Relaxed structures from a DFT study of interstitial H near the interface of monoclinic HfO2(001) on amorphous SiO2

They can include metastable forms and reference structures, such as a clean host or a free molecule. Learned potentials proposed many of the starting structures, and made any amorphous part.

A periodic cell (HHf50O178Si39, charge -2, net moment 1 μB), relaxed in r2SCAN:
268
Lattice="11.4649 0 0 0.1224 11.5557 0 0 0 26.6217" pbc="T T T"
O 0.537 4.027 0.039
O 10.509 1.805 0.096
O 1.012 6.659 0.087
O 3.446 11.255 0.078
O 2.879 8.51 0.161
O 7.949 8.855 0.177
O 6.097 4.248 0.299
O 5.593 7.405 0.274
O 2.779 2.239 0.499
O 9.665 5.269 0.528
O 0.609 9.267 0.515
O 7.46 0.226 0.662
Hf 5.683 11.382 0.738
Hf 3.881 6.791 0.95
Hf 9.982 8.998 0.985
Hf 0.79 2.212 1.224
Hf 7.753 4.492 1.211
Hf 9.136 0.783 1.415
Hf 4.724 3.202 1.401
Hf 0.15 5.576 1.573
Hf 2.427 10.047 1.562
O 3.547 4.858 1.704
Hf 6.786 7.926 1.718
O 1.199 0.281 1.762
O 8.31 2.688 1.763
O 5.859 9.714 1.911
O 10.62 7.338 1.983
H 5.362 6.31 2.295
O 5.48 1.439 2.376
O 7.799 6.16 2.419
O 10.148 10.685 2.4
O 0.914 3.752 2.535
O 3.392 8.322 2.595
O 10.826 1.737 2.737
O 8.624 8.684 2.713
O 6.31 4 2.794
O 1.635 6.28 2.837
O 3.869 10.977 2.765
O 3.556 2.861 3.234
O 10.344 5.122 3.242
O 8.196 0.594 3.305
O 1.285 9.72 3.274
Hf 7.144 2.31 3.691
Hf 2.609 4.63 3.666
Hf 9.491 6.977 3.708
O 6.161 7.788 3.733
Hf 0.348 11.55 3.651
Hf 4.878 9.38 3.789
Hf 3.982 1.057 4.034
Hf 6.252 5.753 4.084
Hf 1.794 7.916 4.142
Hf 8.674 10.311 4.097
Hf 10.862 3.363 4.153
O 1.94 0.799 4.397
O 6.656 10.222 4.427
O 8.857 3.06 4.484
O 4.285 5.437 4.453
O 11.226 7.59 4.55
O 5.87 1.346 5.047
O 10.564 10.565 5.045
O 1.315 3.653 5.092
O 8.21 5.943 5.085
O 3.666 8.265 5.179
O 11.156 1.482 5.336
O 6.586 3.797 5.35
O 2.053 6.103 5.42
O 8.944 8.413 5.362
O 4.367 10.751 5.359
O 3.595 2.045 5.908
O 1.369 8.976 5.927
O 10.496 4.383 5.964
O 8.303 11.282 5.966
O 5.94 6.547 6.064
Hf 1.594 1.756 6.283
Hf 8.455 4.077 6.322
Hf 10.844 8.643 6.335
Hf 6.292 11.003 6.309
Hf 3.924 6.372 6.384
Hf 9.905 0.456 6.723
Hf 5.326 2.776 6.709
Hf 7.674 7.354 6.749
Hf 0.765 5.085 6.781
Hf 3.108 9.67 6.751
O 2.128 11.46 7.035
O 8.938 2.248 7.106
O 4.326 4.53 7.109
O 6.679 9.131 7.05
O 11.305 6.875 7.216
O 6.213 1.075 7.662
O 1.648 3.372 7.705
O 8.576 5.671 7.75
O 10.882 10.295 7.65
O 3.998 7.97 7.774
O 4.779 10.54 7.937
O 0.105 1.313 7.953
O 6.997 3.656 7.96
O 2.439 5.941 8.039
O 9.342 8.218 8.019
O 4.28 2.456 8.543
O 2.008 9.32 8.517
O 8.861 0.128 8.56
O 11.178 4.752 8.629
O 6.67 7.075 8.66
Hf 7.896 1.902 8.937
Hf 5.665 8.825 8.932
Hf 1.081 11.133 8.879
Hf 3.317 4.227 8.968
Hf 10.217 6.537 9.063
Hf 4.71 0.624 9.288
Hf 0.169 2.927 9.372
Hf 7.112 5.233 9.41
Hf 9.389 9.85 9.351
Hf 2.491 7.567 9.452
O 2.704 0.262 9.665
O 7.397 9.566 9.696
O 9.641 2.565 9.773
O 5.066 4.971 9.808
O 0.518 7.139 9.909
O 6.588 0.803 10.239
O 11.272 10.134 10.215
O 2.048 3.175 10.305
O 8.957 5.445 10.415
O 4.421 7.751 10.392
O 7.226 3.419 10.492
O 5.14 10.23 10.517
O 0.45 1.007 10.553
O 2.799 5.613 10.638
O 9.689 7.951 10.725
O 4.34 1.601 11.083
O 2.108 8.846 11.119
O 8.982 10.943 11.151
O 11.26 3.843 11.269
Hf 2.337 1.21 11.518
O 6.696 6.136 11.511
Hf 9.152 3.549 11.563
Hf 4.706 5.913 11.609
Hf 7.068 10.453 11.6
Hf 0.115 8.259 11.706
Hf 6.214 2.184 11.785
Hf 10.758 11.538 11.845
Hf 3.86 9.462 11.896
Hf 1.546 4.57 12.028
Hf 8.424 6.996 12.324
O 7.529 8.736 12.342
O 3.029 11.14 12.358
O 5.029 3.86 12.46
O 1.45 6.888 12.582
O 11.02 9.839 12.733
O 7.238 0.609 12.932
O 9.672 1.635 12.856
O 2.559 2.876 12.852
O 4.004 7.719 13.014
O 7.585 3.058 13.136
O 9.326 4.916 13.07
O 5.464 10.479 13.098
O 0.708 0.656 13.165
O 10.476 7.053 13.16
O 3.282 5.391 13.265
Si 4.036 3.087 13.507
O 4.805 1.582 13.617
Si 2.713 6.879 13.582
Si 8.261 1.678 13.666
O 0.473 4.77 13.664
Si 10.564 5.552 13.906
Si 5.048 0.035 14.235
O 8.068 6.924 14.34
O 1.607 9.814 14.278
Si 0.836 11.281 14.469
O 3.942 3.535 15.021
O 2.3 7.383 15.076
O 3.935 11.023 15.083
O 10.797 11.025 15.083
O 8.218 1.639 15.303
O 6.129 0.219 15.42
O 10.386 5.363 15.524
Si 1.604 8.775 15.533
O 8.945 9.122 15.541
O 1.527 0.396 15.731
Si 8.222 7.66 15.737
O 11.516 8.624 15.944
Si 10.344 9.761 15.999
Si 6.899 1.36 16.241
Si 2.907 11.095 16.305
O 6.768 7.841 16.415
O 6.006 2.716 16.457
Si 4.615 3.562 16.467
O 2.439 9.572 16.691
O 4.788 5.131 16.807
O 9.039 6.914 16.966
Si 10.248 5.85 17.05
O 3.509 2.936 17.464
O 10.223 10.281 17.514
O 3.415 0.282 17.588
O 0.158 6.551 17.555
O 7.213 0.764 17.717
O 4.573 7.69 17.663
Si 6.086 8.296 17.785
Si 4.201 6.129 17.941
O 6.315 9.885 17.882
O 2.619 5.972 18.127
O 9.999 4.698 18.218
Si 3.076 1.673 18.353
O 1.501 1.7 18.691
Si 7.03 11.068 18.723
Si 1.198 6.365 18.766
Si 10.06 10.566 19.078
O 6.646 7.681 19.197
O 4.957 5.659 19.29
O 10.734 0.367 19.436
O 8.463 10.668 19.391
O 1.337 7.721 19.618
O 3.985 1.745 19.673
Si 10.694 4.387 19.683
O 0.64 5.187 19.725
Si 0.376 1.466 19.838
O 10.752 9.379 19.945
O 5.942 11.379 19.877
O 11.007 2.834 19.968
Si 6.129 6.43 20.084
O 7.373 5.453 20.349
O 1.821 10.136 20.449
Si 0.742 8.915 20.506
Si 4.818 0.801 20.677
O 9.784 4.859 20.94
O 1.17 1.009 21.198
O 3.671 0.014 21.546
O 5.836 1.731 21.501
O 5.458 6.826 21.515
Si 8.321 5.015 21.585
Si 2.19 11.249 21.587
O 5.214 4.199 22.005
O 0.595 8.468 22.059
O 7.744 3.589 22.164
Si 6.239 3.002 22.393
Si 5.024 5.701 22.605
O 8.284 6.183 22.727
O 1.721 10.614 23.021
O 3.535 5.842 23.147
Si 0.773 9.321 23.431
O 6.065 2.448 23.909
O 5.997 5.807 23.887
O 10.789 9.785 23.946
Si 7.386 6.583 24.05
O 10.121 0.664 24.323
O 1.685 4.658 24.335
O 7.122 8.143 24.303
O 11.239 2.944 24.404
O 8.286 10.36 24.529
O 3.56 1.363 24.599
Si 3.193 5.139 24.586
O 1.392 8.417 24.611
O 10.679 5.453 24.741
Si 9.812 10.726 24.816
Si 4.811 2.392 24.917
O 4.118 3.837 24.879
Si 0.318 4.326 25.064
Si 11.098 1.569 25.198
O 8.138 5.959 25.344
Si 7.266 9.385 25.364
O 1.132 1.004 25.625
O 5.951 10.225 25.733
O 3.423 6.125 25.781
Si 9.693 6.193 25.787
Si 2.755 1.028 25.976
O 10.078 7.725 25.967
Si 1.385 8.142 26.214
O 5.241 1.838 26.391
O 10.004 10.748 26.425

A periodic cell (HHf50O178Si39, net moment 1 μB), relaxed in r2SCAN:
268
Lattice="11.4649 0 0 0.1224 11.5557 0 0 0 26.6217" pbc="T T T"
O 10.487 1.843 0.112
O 0.51 4.109 0.059
O 2.837 8.679 0.061
O 7.898 8.832 0.072
O 3.44 11.348 0.092
O 1.16 6.757 0.207
O 6.156 4.21 0.308
O 2.768 2.322 0.513
O 9.616 5.324 0.519
O 0.557 9.334 0.523
O 7.443 0.265 0.61
O 5.388 7.089 0.733
Hf 5.669 11.441 0.69
Hf 3.469 6.794 0.883
Hf 9.974 9.028 0.991
Hf 0.77 2.261 1.23
Hf 7.76 4.495 1.264
Hf 9.117 0.789 1.403
Hf 4.738 3.231 1.399
Hf 2.377 10.122 1.533
Hf 0.093 5.604 1.608
Hf 6.805 8.02 1.606
O 3.608 4.938 1.733
O 1.176 0.334 1.766
O 8.314 2.68 1.812
O 5.852 9.753 1.905
O 10.59 7.37 2.013
O 5.458 1.458 2.359
O 7.698 6.201 2.443
O 10.131 10.693 2.402
O 0.907 3.798 2.551
O 3.276 8.38 2.552
O 10.809 1.76 2.748
O 8.558 8.703 2.697
O 6.32 4.011 2.833
O 1.659 6.299 2.812
O 3.832 11.015 2.771
O 3.558 2.904 3.233
O 10.285 5.11 3.229
O 8.118 0.539 3.273
H 4.748 7.124 3.261
O 1.248 9.763 3.275
O 5.631 7.502 3.421
Hf 0.206 0.026 3.663
Hf 7.159 2.289 3.699
Hf 2.627 4.665 3.704
Hf 9.404 6.981 3.733
Hf 4.782 9.477 3.751
Hf 3.966 1.113 4.035
Hf 1.736 7.955 4.133
Hf 8.667 10.296 4.103
Hf 10.86 3.367 4.169
Hf 6.449 5.649 4.266
O 1.938 0.818 4.398
O 4.344 5.457 4.441
O 8.863 3.014 4.526
O 6.631 9.965 4.463
O 11.203 7.573 4.557
O 5.867 1.316 5.035
O 10.544 10.564 5.042
O 1.335 3.65 5.099
O 3.651 8.291 5.144
O 8.371 5.814 5.216
O 11.159 1.466 5.344
O 6.617 3.768 5.404
O 2.072 6.094 5.413
O 8.956 8.425 5.384
O 4.362 10.774 5.353
O 3.599 2.059 5.91
O 1.36 8.973 5.927
O 8.268 11.302 5.918
O 10.536 4.312 6.008
O 5.982 6.57 6.075
Hf 1.592 1.742 6.292
Hf 10.85 8.598 6.348
Hf 6.281 10.948 6.308
Hf 8.503 4.034 6.394
Hf 3.946 6.355 6.37
Hf 9.908 0.401 6.715
Hf 5.332 2.74 6.731
Hf 0.794 5.055 6.796
Hf 7.727 7.337 6.786
Hf 3.106 9.653 6.751
O 2.141 11.446 7.037
O 4.374 4.528 7.131
O 6.729 9.116 7.105
O 8.988 2.203 7.16
O 11.324 6.837 7.239
O 10.889 10.266 7.646
O 6.217 1.03 7.665
O 1.666 3.342 7.719
O 8.592 5.633 7.823
O 4.014 7.95 7.758
O 4.787 10.508 7.93
O 0.105 1.282 7.955
O 7.025 3.606 8.017
O 2.461 5.909 8.045
O 9.364 8.179 8.037
O 8.825 0.055 8.523
O 4.289 2.422 8.547
O 2.016 9.291 8.509
O 11.176 4.7 8.647
O 6.674 7.021 8.691
Hf 7.925 1.853 8.923
Hf 5.68 8.79 8.944
Hf 1.091 11.107 8.88
Hf 3.332 4.2 8.982
Hf 10.239 6.499 9.082
Hf 4.713 0.584 9.292
Hf 0.171 2.882 9.383
Hf 9.391 9.813 9.363
Hf 7.115 5.198 9.457
Hf 2.504 7.545 9.457
O 2.715 0.239 9.668
O 7.402 9.518 9.733
O 9.648 2.421 9.887
O 5.102 4.877 9.868
O 0.542 7.096 9.926
O 11.271 10.115 10.208
O 6.599 0.822 10.263
O 2.036 3.162 10.307
O 8.977 5.378 10.445
O 4.437 7.719 10.394
O 0.47 0.977 10.548
O 5.145 10.217 10.515
O 7.346 3.279 10.555
O 2.836 5.589 10.645
O 9.701 7.911 10.731
O 4.327 1.604 11.078
O 2.122 8.833 11.111
O 8.977 10.943 11.142
O 11.265 3.847 11.278
Hf 2.322 1.194 11.532
O 6.718 6.1 11.529
Hf 9.226 3.608 11.614
Hf 4.713 5.905 11.64
Hf 7.071 10.44 11.61
Hf 0.128 8.241 11.714
Hf 6.141 2.178 11.806
Hf 10.76 11.523 11.837
Hf 3.866 9.452 11.905
Hf 1.565 4.576 12.043
Hf 8.428 7.006 12.373
O 7.541 8.737 12.373
O 3.041 11.131 12.361
O 5.014 3.835 12.503
O 1.474 6.871 12.58
O 11.014 9.823 12.717
O 9.648 1.638 12.812
O 2.544 2.871 12.849
O 7.22 0.648 12.891
O 4.018 7.702 13.013
O 0.712 0.653 13.143
O 7.614 3.054 13.068
O 9.37 4.908 13.121
O 5.472 10.482 13.095
O 10.496 7.052 13.168
O 3.296 5.382 13.288
O 4.782 1.569 13.616
Si 4 3.073 13.551
Si 2.725 6.876 13.603
Si 8.258 1.685 13.662
O 0.497 4.772 13.675
Si 10.606 5.573 13.951
Si 5.04 0.021 14.251
O 1.609 9.821 14.27
O 8.087 6.912 14.355
Si 0.848 11.292 14.465
O 10.8 11.042 15.048
O 3.864 3.477 15.066
O 2.301 7.401 15.081
O 3.94 10.995 15.095
O 8.211 1.657 15.287
O 6.144 0.23 15.401
Si 1.601 8.795 15.54
O 8.95 9.132 15.509
O 10.428 5.4 15.555
O 1.543 0.418 15.71
Si 8.23 7.677 15.748
O 11.509 8.644 15.933
Si 10.34 9.786 15.98
Si 6.891 1.377 16.242
Si 2.909 11.114 16.317
O 6.001 2.737 16.421
O 6.766 7.866 16.388
Si 4.605 3.578 16.483
O 4.772 5.163 16.738
O 2.421 9.599 16.702
O 9.043 6.937 16.974
Si 10.263 5.886 17.084
O 3.55 2.981 17.54
O 10.205 10.335 17.479
O 3.432 0.324 17.573
O 0.161 6.603 17.587
O 4.575 7.712 17.639
O 7.196 0.786 17.716
Si 6.088 8.318 17.765
Si 4.206 6.148 17.901
O 6.321 9.904 17.865
O 2.628 5.99 18.106
O 10.015 4.721 18.228
Si 3.09 1.693 18.382
O 1.511 1.708 18.692
Si 7.029 11.08 18.722
Si 1.221 6.38 18.777
Si 10.063 10.587 19.053
O 4.991 5.647 19.223
O 6.668 7.685 19.158
O 10.746 0.374 19.434
O 8.469 10.688 19.378
O 1.378 7.725 19.641
O 3.981 1.73 19.712
Si 10.719 4.398 19.687
O 0.669 5.19 19.723
Si 0.385 1.476 19.839
O 10.765 9.376 19.877
O 5.942 11.371 19.881
O 11.015 2.844 19.969
Si 6.152 6.422 20.026
O 7.392 5.441 20.304
Si 0.74 8.93 20.481
O 1.821 10.149 20.452
Si 4.824 0.782 20.703
O 9.809 4.876 20.942
O 1.179 1.024 21.202
O 5.853 1.702 21.53
Si 8.332 5.02 21.549
O 5.466 6.817 21.453
O 3.675 0.001 21.579
Si 2.189 11.258 21.592
O 5.232 4.188 21.966
O 0.534 8.498 22.035
O 7.76 3.6 22.152
Si 6.259 3.002 22.375
Si 5.027 5.696 22.535
O 8.278 6.21 22.675
O 1.688 10.628 23.024
O 3.523 5.806 23.055
Si 0.712 9.351 23.396
O 5.98 5.844 23.837
O 6.066 2.497 23.912
O 10.734 9.824 23.93
Si 7.369 6.629 23.969
O 7.07 8.194 24.217
O 10.109 0.712 24.335
O 11.202 3.001 24.426
O 1.687 4.67 24.351
Si 3.197 5.175 24.52
O 8.245 10.437 24.487
O 3.534 1.448 24.594
O 1.286 8.418 24.585
O 10.697 5.526 24.755
Si 9.777 10.777 24.798
Si 4.808 2.452 24.905
O 4.134 3.91 24.925
Si 0.309 4.373 25.069
Si 11.077 1.622 25.21
O 8.128 6.073 25.292
Si 7.229 9.435 25.264
O 3.425 6.253 25.644
O 1.119 1.084 25.654
O 5.909 10.22 25.717
Si 9.667 6.241 25.77
Si 2.748 1.117 25.979
O 10.134 7.748 26.004
Si 1.33 8.242 26.183
O 5.22 1.866 26.381
O 9.942 10.766 26.416

A periodic cell (HHf50O178Si39, charge -1), relaxed in r2SCAN:
268
Lattice="11.4649 0 0 0.1224 11.5557 0 0 0 26.6217" pbc="T T T"
O 0.499 4.048 0.029
O 10.486 1.821 0.102
O 2.835 8.618 0.073
O 7.915 8.825 0.114
O 3.438 11.318 0.057
O 1.089 6.703 0.163
O 6.163 4.18 0.327
O 2.762 2.291 0.492
O 9.581 5.287 0.47
O 0.556 9.294 0.509
O 7.436 0.249 0.638
O 5.457 7.042 0.729
Hf 5.654 11.411 0.744
Hf 3.569 6.822 1.007
Hf 9.968 9.005 0.972
Hf 0.774 2.239 1.23
Hf 7.765 4.483 1.28
Hf 9.118 0.774 1.409
Hf 4.724 3.196 1.396
Hf 11.516 5.542 1.541
Hf 2.387 10.109 1.52
O 3.59 4.902 1.711
Hf 6.827 7.969 1.709
O 1.183 0.317 1.763
O 8.316 2.672 1.827
O 5.902 9.732 1.919
O 10.526 7.317 1.954
O 5.493 1.463 2.361
O 10.129 10.672 2.394
O 0.901 3.765 2.538
O 7.73 6.166 2.476
O 3.311 8.475 2.501
O 10.815 1.73 2.747
O 8.598 8.669 2.748
O 3.899 11.02 2.722
O 1.404 6.268 2.804
O 6.307 4.012 2.855
O 3.548 2.884 3.202
O 10.243 5.066 3.193
O 8.14 0.54 3.29
O 1.277 9.73 3.266
H 3.384 6.556 3.494
O 5.831 7.545 3.493
Hf 0.363 11.533 3.648
Hf 7.177 2.293 3.712
Hf 2.685 4.771 3.651
Hf 9.51 6.954 3.715
Hf 4.843 9.38 3.742
Hf 3.98 1.103 4.004
Hf 10.899 3.354 4.145
Hf 1.879 7.841 4.082
Hf 8.682 10.293 4.104
Hf 6.312 5.67 4.219
O 1.953 0.8 4.397
O 8.894 3.002 4.532
O 11.245 7.543 4.545
O 6.668 10.008 4.48
O 4.431 5.084 4.713
O 5.872 1.317 5.031
O 10.563 10.55 5.043
O 1.327 3.668 5.106
O 8.223 5.924 5.13
O 3.716 8.259 5.177
O 11.175 1.469 5.346
O 4.377 10.745 5.338
O 6.675 3.747 5.428
O 2.098 6.091 5.447
O 8.973 8.383 5.388
O 3.612 2.069 5.906
O 10.518 4.41 5.946
O 1.406 8.947 5.89
O 8.291 11.314 5.93
O 5.977 6.624 6.071
Hf 1.613 1.751 6.272
Hf 10.907 8.603 6.311
Hf 6.287 10.968 6.292
Hf 8.523 4.045 6.361
Hf 3.963 6.324 6.405
Hf 9.928 0.411 6.702
Hf 5.327 2.767 6.717
Hf 3.122 9.644 6.723
Hf 0.8 5.049 6.777
Hf 7.732 7.352 6.794
O 2.151 11.445 7.032
O 6.745 9.133 7.121
O 9.015 2.236 7.162
O 11.343 6.851 7.241
O 4.458 4.56 7.271
O 10.903 10.271 7.633
O 6.226 1.063 7.657
O 1.677 3.351 7.724
O 8.597 5.656 7.784
O 4.02 7.953 7.788
O 4.801 10.522 7.931
O 0.119 1.29 7.957
O 7.054 3.621 8.027
O 9.374 8.185 8.047
O 2.467 5.904 8.063
O 8.839 0.071 8.519
O 4.278 2.415 8.55
O 2.014 9.288 8.499
O 11.158 4.692 8.623
O 6.677 7.025 8.702
Hf 7.933 1.867 8.911
Hf 5.684 8.803 8.94
Hf 1.105 11.106 8.862
Hf 3.343 4.203 9.008
Hf 10.251 6.508 9.065
Hf 4.721 0.593 9.281
Hf 9.396 9.826 9.344
Hf 0.176 2.886 9.373
Hf 7.115 5.199 9.444
Hf 2.513 7.554 9.45
O 2.725 0.231 9.677
O 7.412 9.521 9.741
O 9.656 2.42 9.898
O 5.118 4.864 9.921
O 0.547 7.096 9.927
O 11.271 10.118 10.2
O 6.603 0.831 10.259
O 2.029 3.159 10.324
O 8.973 5.376 10.419
O 4.442 7.721 10.412
O 0.477 0.979 10.545
O 5.152 10.221 10.518
O 7.353 3.283 10.557
O 2.843 5.588 10.662
O 9.705 7.906 10.741
O 4.332 1.613 11.083
O 2.123 8.845 11.108
O 8.979 10.957 11.137
O 11.265 3.873 11.272
Hf 2.328 1.194 11.526
Hf 9.229 3.623 11.602
O 6.728 6.118 11.554
Hf 7.076 10.45 11.603
Hf 4.725 5.915 11.654
Hf 0.129 8.251 11.706
Hf 6.145 2.19 11.801
Hf 10.761 11.534 11.822
Hf 3.865 9.459 11.902
Hf 1.567 4.58 12.043
Hf 8.433 7.025 12.375
O 7.559 8.761 12.391
O 3.046 11.138 12.377
O 5.018 3.836 12.527
O 1.473 6.883 12.579
O 11.021 9.839 12.712
O 9.652 1.645 12.817
O 7.218 0.661 12.889
O 2.543 2.874 12.854
O 4.009 7.728 13.036
O 0.707 0.659 13.142
O 7.619 3.068 13.068
O 9.372 4.932 13.11
O 5.476 10.483 13.098
O 10.5 7.074 13.187
O 3.298 5.397 13.297
O 4.777 1.565 13.627
Si 3.998 3.067 13.556
Si 2.719 6.888 13.605
Si 8.258 1.697 13.658
O 0.498 4.783 13.68
Si 10.607 5.587 13.948
Si 5.035 0.017 14.25
O 1.599 9.819 14.273
O 8.082 6.926 14.365
Si 0.837 11.29 14.456
O 3.851 3.476 15.069
O 2.284 7.398 15.088
O 3.94 10.988 15.103
O 10.791 11.043 15.051
O 8.2 1.668 15.286
O 6.139 0.227 15.403
Si 1.588 8.794 15.542
O 8.935 9.143 15.544
O 10.419 5.404 15.553
O 1.536 0.416 15.703
Si 8.217 7.683 15.759
O 11.496 8.647 15.939
Si 10.334 9.794 15.991
Si 6.882 1.378 16.238
Si 2.898 11.111 16.312
O 5.985 2.733 16.43
O 6.753 7.869 16.403
Si 4.588 3.574 16.487
O 4.756 5.159 16.748
O 2.407 9.598 16.704
O 9.021 6.929 16.984
Si 10.247 5.884 17.081
O 3.525 2.978 17.539
O 10.222 10.355 17.488
O 3.413 0.321 17.574
O 0.134 6.613 17.595
O 4.549 7.714 17.628
O 7.192 0.787 17.713
Si 6.059 8.324 17.77
Si 4.179 6.151 17.897
O 6.291 9.912 17.868
O 2.599 5.991 18.093
O 10.007 4.71 18.22
Si 3.069 1.689 18.382
O 1.49 1.702 18.697
Si 7.015 11.083 18.721
Si 1.2 6.388 18.777
Si 10.055 10.591 19.062
O 4.946 5.66 19.231
O 6.618 7.701 19.175
O 8.455 10.678 19.369
O 10.722 0.384 19.462
O 1.37 7.735 19.636
O 3.963 1.73 19.709
Si 10.699 4.403 19.688
O 0.646 5.203 19.729
Si 0.372 1.48 19.855
O 10.756 9.38 19.885
O 5.937 11.386 19.885
O 11.01 2.853 19.983
Si 6.105 6.433 20.041
O 7.35 5.454 20.293
Si 0.735 8.935 20.488
O 1.811 10.158 20.451
Si 4.813 0.794 20.705
O 9.771 4.885 20.925
O 1.174 1.027 21.211
O 5.836 1.73 21.518
Si 8.297 5.047 21.54
O 5.417 6.822 21.465
O 3.669 0.004 21.578
Si 2.183 11.259 21.601
O 5.178 4.2 21.982
O 0.539 8.495 22.037
O 7.721 3.634 22.151
Si 6.225 3.025 22.384
Si 4.992 5.707 22.566
O 8.252 6.257 22.639
O 1.689 10.619 23.026
O 3.515 5.851 23.138
Si 0.716 9.338 23.41
O 5.985 5.838 23.832
O 6.053 2.497 23.91
O 10.735 9.816 23.925
Si 7.36 6.645 23.961
O 7.05 8.196 24.249
O 10.096 0.697 24.327
O 11.216 2.969 24.394
O 1.701 4.659 24.366
O 8.242 10.412 24.508
O 3.53 1.449 24.578
Si 3.199 5.187 24.601
O 1.299 8.403 24.585
O 10.693 5.49 24.728
Si 9.773 10.762 24.802
Si 4.803 2.445 24.919
O 4.144 3.909 24.948
Si 0.31 4.343 25.048
Si 11.076 1.6 25.201
O 8.13 6.046 25.245
Si 7.232 9.422 25.319
O 1.114 1.042 25.626
Si 9.661 6.223 25.734
O 3.413 6.224 25.758
O 5.909 10.209 25.753
Si 2.742 1.09 25.957
O 10.111 7.734 25.96
Si 1.335 8.185 26.188
O 5.214 1.841 26.381
O 9.953 10.758 26.414
